Relaxed structures from a DFT study of these cases:
- rutile TiO2 with 1 Dy for Ti and 1 F for O in 8 formula units; lowest arrangement found, stress-free
- anatase TiO2 with 1 Dy for Ti and 1 F for O in 8 formula units; lowest arrangement found, stress-free
- α-PbO2-type TiO2 with 1 Dy for Ti and 1 F for O in 8 formula units; lowest arrangement found, stress-free

They can include metastable forms, forms that only their symmetry keeps from distorting, and reference structures, such as a clean host or a free molecule. Many lattices were held, and may come from another functional. Learned potentials proposed many of the starting structures, and made any amorphous part.

A crystal, started in the rutile structure (DyTi7O15F), loosely relaxed in PBEsol with the lattice free:
{"group": "Cm", "cell": {"a": 13.849, "b": 6.462, "c": 6.886, "beta": 119.71}, "sites": [["Dy", "2a", 0.2508, 0, 0.2381], ["F", "2a", 0.4959, 0, 0.1876], ["O", "2a", 0.0012, 0, 0.3081], ["O", "2a", 0.0014, 0.5, 0.8087], ["O", "2a", 0.0068, 0, 0.6899], ["O", "2a", 0.2508, 0.5, 0.0766], ["O", "2a", 0.2508, 0, 0.9218], ["O", "2a", 0.2523, 0.5, 0.4411], ["O", "2a", 0.2526, 0, 0.5645], ["O", "4b", 0.1045, 0.2078, 0.1106], ["O", "4b", 0.1314, 0.3068, 0.6275], ["O", "4b", 0.3714, 0.3057, 0.8696], ["O", "4b", 0.3974, 0.2042, 0.4001], ["Ti", "2a", 0.0075, 0.5, 0.5462], ["Ti", "2a", 0.1232, 0, 0.6366], ["Ti", "2a", 0.1301, 0.5, 0.1147], ["Ti", "2a", 0.2511, 0.5, 0.7086], ["Ti", "2a", 0.3642, 0, 0.8454], ["Ti", "2a", 0.3823, 0.5, 0.3848], ["Ti", "2a", 0.4949, 0.5, 0.0332]]}

A crystal, started in the rutile structure (DyTi7O15F), loosely relaxed in PBEsol with the lattice free:
{"group": "Imm2", "cell": {"a": 6.468, "b": 12.081, "c": 6.758}, "sites": [["Dy", "2a", 0, 0, 0.5159], ["F", "2a", 0, 0, 0.1935], ["O", "2a", 0, 0, 0.8344], ["O", "2b", 0, 0.5, 0.1826], ["O", "2b", 0, 0.5, 0.8115], ["O", "4d", 0, 0.244, 0.8061], ["O", "4d", 0, 0.25, 0.194], ["O", "8e", 0.1949, 0.3799, 0.5044], ["O", "8e", 0.2067, 0.1449, 0.4952], ["Ti", "2b", 0, 0.5, 0.5345], ["Ti", "4d", 0, 0.1343, 0.9805], ["Ti", "4d", 0, 0.2558, 0.4754], ["Ti", "4d", 0, 0.3755, 0.0101]]}

A crystal, started in the rutile structure (DyTi7O15F), loosely relaxed in PBEsol with the lattice free:
{"group": "Imm2", "cell": {"a": 6.469, "b": 12.098, "c": 6.73}, "sites": [["Dy", "2b", 0, 0.5, 0.4904], ["F", "2b", 0, 0.5, 0.8145], ["O", "2a", 0, 0, 0.1973], ["O", "2a", 0, 0, 0.8203], ["O", "2b", 0, 0.5, 0.1719], ["O", "4d", 0, 0.2517, 0.8161], ["O", "4d", 0, 0.2542, 0.2018], ["O", "8e", 0.1948, 0.1204, 0.5091], ["O", "8e", 0.2067, 0.3555, 0.512], ["Ti", "2a", 0, 0, 0.5304], ["Ti", "4d", 0, 0.124, 0.0234], ["Ti", "4d", 0, 0.2451, 0.5394], ["Ti", "4d", 0, 0.3655, 0.0249]]}

A crystal, started in the rutile structure (DyTi7O15F), loosely relaxed in PBEsol with the lattice free:
{"group": "Imm2", "cell": {"a": 6.493, "b": 12.061, "c": 6.832}, "sites": [["Dy", "2b", 0, 0.5, 0.0076], ["F", "2a", 0, 0, 0.6869], ["O", "2a", 0, 0, 0.3189], ["O", "2b", 0, 0.5, 0.3266], ["O", "2b", 0, 0.5, 0.6848], ["O", "4d", 0, 0.2513, 0.6944], ["O", "4d", 0, 0.2559, 0.3157], ["O", "8e", 0.1933, 0.1193, 0.0051], ["O", "8e", 0.204, 0.3541, 0.0008], ["Ti", "2a", 0, 0, 0.0459], ["Ti", "4d", 0, 0.1414, 0.4836], ["Ti", "4d", 0, 0.2443, 0.9681], ["Ti", "4d", 0, 0.3809, 0.5026]]}

A crystal, started in the rutile structure (DyTi7O15F), relaxed in PBEsol with the lattice free:
{"group": "Cm", "cell": {"a": 13.846, "b": 6.45, "c": 6.865, "beta": 119.39}, "sites": [["Dy", "2a", 0.2552, 0, 0.2545], ["F", "2a", 0.4983, 0, 0.1928], ["O", "2a", 0.0049, 0.5, 0.8206], ["O", "2a", 0.0094, 0, 0.3261], ["O", "2a", 0.0094, 0, 0.7074], ["O", "2a", 0.2519, 0.5, 0.4452], ["O", "2a", 0.2543, 0, 0.577], ["O", "2a", 0.2549, 0, 0.9357], ["O", "2a", 0.2559, 0.5, 0.0822], ["O", "4b", 0.1087, 0.2083, 0.1148], ["O", "4b", 0.1344, 0.3062, 0.6389], ["O", "4b", 0.3749, 0.3057, 0.8724], ["O", "4b", 0.4012, 0.2048, 0.4117], ["Ti", "2a", 0.0103, 0.5, 0.5623], ["Ti", "2a", 0.1282, 0, 0.625], ["Ti", "2a", 0.1352, 0.5, 0.1294], ["Ti", "2a", 0.253, 0.5, 0.7144], ["Ti", "2a", 0.3675, 0, 0.8694], ["Ti", "2a", 0.388, 0.5, 0.3666], ["Ti", "2a", 0.4994, 0.5, 0.9679]]}

A crystal, started in the rutile structure (DyTi7O15F), relaxed in r2SCAN+rVV10 with the lattice free:
{"group": "Cm", "cell": {"a": 13.864, "b": 6.453, "c": 6.785, "beta": 119.07}, "sites": [["Dy", "2a", 0.255, 0, 0.2536], ["F", "2a", 0.4997, 0, 0.1997], ["O", "2a", 0.0044, 0.5, 0.8184], ["O", "2a", 0.0086, 0, 0.3205], ["O", "2a", 0.0096, 0, 0.7084], ["O", "2a", 0.2529, 0.5, 0.4466], ["O", "2a", 0.2544, 0, 0.9339], ["O", "2a", 0.2545, 0, 0.5766], ["O", "2a", 0.2554, 0.5, 0.0771], ["O", "4b", 0.109, 0.2092, 0.1162], ["O", "4b", 0.1341, 0.306, 0.6375], ["O", "4b", 0.3754, 0.3053, 0.8752], ["O", "4b", 0.4006, 0.2052, 0.4088], ["Ti", "2a", 0.0097, 0.5, 0.5542], ["Ti", "2a", 0.1276, 0, 0.6291], ["Ti", "2a", 0.1353, 0.5, 0.1285], ["Ti", "2a", 0.2533, 0.5, 0.7198], ["Ti", "2a", 0.3679, 0, 0.8657], ["Ti", "2a", 0.3881, 0.5, 0.3662], ["Ti", "2a", 0.4996, 0.5, 0.9784]]}

A crystal, started in the rutile structure (DyTi7O15F), relaxed in LDA with the lattice free:
{"group": "Cm", "cell": {"a": 13.712, "b": 6.412, "c": 6.701, "beta": 119.03}, "sites": [["Dy", "2a", 0.255, 0, 0.2534], ["F", "2a", 0.0008, 0.5, 0.2022], ["O", "2a", 0.0042, 0.5, 0.8188], ["O", "2a", 0.0085, 0, 0.7072], ["O", "2a", 0.0086, 0, 0.318], ["O", "2a", 0.2538, 0, 0.9332], ["O", "2a", 0.2541, 0.5, 0.4467], ["O", "2a", 0.2544, 0, 0.5757], ["O", "2a", 0.2552, 0.5, 0.073], ["O", "4b", 0.1089, 0.2095, 0.116], ["O", "4b", 0.1343, 0.3056, 0.6371], ["O", "4b", 0.3752, 0.3047, 0.8764], ["O", "4b", 0.4008, 0.2053, 0.4075], ["Ti", "2a", 0.0101, 0.5, 0.5526], ["Ti", "2a", 0.1269, 0, 0.6305], ["Ti", "2a", 0.1358, 0.5, 0.1302], ["Ti", "2a", 0.2535, 0.5, 0.7236], ["Ti", "2a", 0.3685, 0, 0.8644], ["Ti", "2a", 0.3871, 0.5, 0.3658], ["Ti", "2a", 0.4993, 0.5, 0.9828]]}

A crystal, started in the columbite structure (1 Dy, 1 F, 15 O and 7 Ti atoms), loosely relaxed in PBEsol with the lattice free:
24
Lattice="-0.0595 0.0045 4.9556 4.6656 5.5384 -0.05 -4.6348 5.5131 0.06" pbc="T T T"
F 3.745 5.041 0.139
O -1.272 2.103 0.383
O -1.09 4.866 0.469
O -1.26 7.603 0.461
Ti 0.095 1.065 1.229
Ti -2.259 3.656 1.224
Dy 2.303 3.947 1.271
Ti -0.051 6.519 1.36
O -3.617 4.858 2.003
O 1.217 2.119 2.087
O 1.243 7.66 2.106
O 0.813 5.046 2.268
O 3.53 6.125 2.687
O -1.339 3.387 2.88
O -1.181 6.239 2.941
O -1.152 8.918 3.108
Ti 0.169 10.065 3.552
Ti 2.257 7.22 3.687
Ti -0.144 4.545 3.772
Ti -2.342 7.346 3.848
O 1.111 3.386 4.406
O 1.284 8.918 4.511
O -3.614 6.185 4.589
O 1.079 6.146 4.7

A crystal, started in the columbite structure (1 Dy, 1 F, 15 O and 7 Ti atoms), loosely relaxed in PBEsol with the lattice free:
24
Lattice="-0.0682 -0.0231 4.9562 4.6181 5.4978 -0.0891 -4.7087 5.5725 0.0369" pbc="T T T"
O 3.767 4.964 0.14
O -1.262 2.102 0.326
O -1.134 4.88 0.399
O -1.342 7.607 0.415
Ti 0 0.969 1.132
Ti -0.049 6.506 1.096
Ti -2.42 3.73 1.236
Dy 2.31 3.944 1.31
O 1.197 7.616 2.008
O 1.206 2.03 2.083
O -3.619 4.859 2.058
O 0.682 5.041 2.218
O 3.426 6.03 2.618
O -1.37 3.335 2.876
F -1.306 6.188 2.919
O -1.235 8.835 3.047
Ti 2.294 7.212 3.561
Ti -0.169 4.481 3.75
Ti -0.001 10.037 3.652
Ti -2.542 7.47 3.783
O 1.113 3.362 4.401
O -3.648 6.222 4.548
O 1.192 8.867 4.485
O 0.968 6.126 4.591

A crystal, started in the columbite structure (1 Dy, 1 F, 15 O and 7 Ti atoms), loosely relaxed in PBEsol with the lattice free:
24
Lattice="-0.1283 0.0604 4.9621 4.6232 5.4532 -0.0506 -4.6622 5.4853 0.1858" pbc="T T T"
O -1.157 4.953 0.281
O -3.622 5.697 0.376
F -1.264 2.103 0.451
O 3.379 4.863 0.507
O -1.248 7.712 0.663
Ti 2.129 3.651 1.239
Ti -0.044 6.47 1.219
Ti -2.565 4.176 1.329
Ti -0.161 0.867 1.52
O 0.996 2.191 1.969
O 1.004 4.869 2.082
O 1.163 7.693 2.102
O -3.733 5.034 2.699
O -1.087 6.03 2.69
O -1.462 3.504 2.859
O 3.456 6.183 3.101
O -1.443 8.907 3.091
Ti -0.12 4.567 3.637
Ti 2.05 7.387 3.658
Dy -2.561 6.981 3.943
Ti -0.375 9.932 4.099
O 0.866 6.228 4.504
O 1.014 3.44 4.577
O 1.115 8.844 4.732

A crystal, started in the columbite structure (1 Dy, 1 F, 15 O and 7 Ti atoms), loosely relaxed in PBEsol with the lattice free:
24
Lattice="0.0435 -0.0009 4.9469 4.687 5.5459 0.0381 -4.6546 5.5208 -0.0397" pbc="T T T"
O -1.158 2.157 0.237
O 3.693 4.913 0.461
O -1.124 7.572 0.487
O -1.139 4.908 0.596
Ti -2.428 3.751 1.159
Ti 0.084 1.071 1.287
Ti 2.519 3.77 1.36
Ti -0.016 6.442 1.435
O 1.21 4.91 1.955
O -3.586 4.897 2.077
O 1.289 7.593 2.072
O 1.273 2.139 2.292
O -1.381 3.225 2.672
O 3.682 6.161 2.897
O -0.975 6.203 2.972
O -1.149 8.936 2.957
Ti 2.489 7.404 3.611
Ti 0.069 10.091 3.743
Dy 0.072 4.295 3.779
Ti -2.228 7.297 3.878
O 1.345 8.932 4.52
O -3.508 6.146 4.613
F 1.191 6.191 4.568
O 1.598 3.251 4.794

A crystal, started in the columbite structure (1 Dy, 1 F, 15 O and 7 Ti atoms), relaxed in PBEsol with the lattice free:
24
Lattice="0.065 0.0046 4.9439 4.6064 5.5079 0.0649 -4.7161 5.5977 -0.0548" pbc="T T T"
O -1.536 7.834 0.217
O -1.095 4.87 0.347
O -1.232 2.101 0.417
O 3.576 4.857 0.435
Ti -0.035 0.956 1.249
Dy 0.013 6.719 1.164
Ti 2.327 3.728 1.309
Ti -2.311 3.815 1.306
O 1.267 2.092 2.069
O 1.073 4.83 2.067
O -3.589 4.937 2.086
O 1.455 7.821 2.262
O -1.26 8.951 2.764
O -1.181 3.526 2.877
O 3.623 6.148 2.921
F -1.208 6.209 2.97
Ti -2.575 7.489 3.739
Ti 0.083 4.557 3.755
Ti 2.449 7.339 3.751
Ti 0.015 10.012 3.767
O 1.154 6.142 4.319
O -3.627 6.183 4.495
O 1.224 3.393 4.555
O 1.195 8.9 4.719

A crystal, started in the columbite structure (1 Dy, 1 F, 15 O and 7 Ti atoms), loosely relaxed in r2SCAN+rVV10 with the lattice free:
24
Lattice="0.0662 -0.0002 4.9504 4.6142 5.5125 0.0607 -4.7045 5.5862 -0.0616" pbc="T T T"
O -1.52 7.832 0.191
O -1.093 4.874 0.346
O -1.228 2.103 0.42
O 3.579 4.865 0.426
Dy 0.017 6.733 1.171
Ti -0.032 0.95 1.252
Ti 2.332 3.734 1.299
Ti -2.289 3.803 1.3
O 1.271 2.091 2.066
O 1.086 4.832 2.071
O -3.572 4.927 2.084
O 1.467 7.822 2.269
O -1.234 8.923 2.742
O -1.165 3.513 2.879
O 3.633 6.139 2.92
F -1.201 6.185 2.974
Ti -2.567 7.471 3.731
Ti 0.088 4.558 3.754
Ti 2.456 7.331 3.754
Ti 0.033 9.998 3.752
O 1.164 6.139 4.332
O -3.61 6.166 4.496
O 1.224 3.39 4.556
O 1.212 8.892 4.72

A crystal, started in the columbite structure (1 Dy, 1 F, 15 O and 7 Ti atoms), loosely relaxed in LDA with the lattice free:
24
Lattice="0.0792 0.0028 4.9037 4.5868 5.4385 0.076 -4.6707 5.5062 -0.0705" pbc="T T T"
O -1.503 7.73 0.172
O -1.079 4.825 0.346
O -1.221 2.082 0.43
O 3.562 4.802 0.432
Ti -0.02 0.921 1.242
Dy 0.031 6.667 1.16
Ti -2.26 3.746 1.287
Ti 2.306 3.682 1.282
O 1.271 2.067 2.042
O 1.073 4.783 2.049
O -3.552 4.864 2.053
O 1.462 7.724 2.283
O -1.218 8.79 2.701
O -1.151 3.464 2.856
O 3.627 6.043 2.918
F -1.175 6.096 2.937
Ti 0.1 4.51 3.723
Ti 2.466 7.244 3.745
Ti -2.533 7.365 3.679
Ti 0.041 9.843 3.717
O 1.179 6.047 4.3
O -3.571 6.067 4.44
O 1.228 3.343 4.521
O 1.22 8.752 4.709
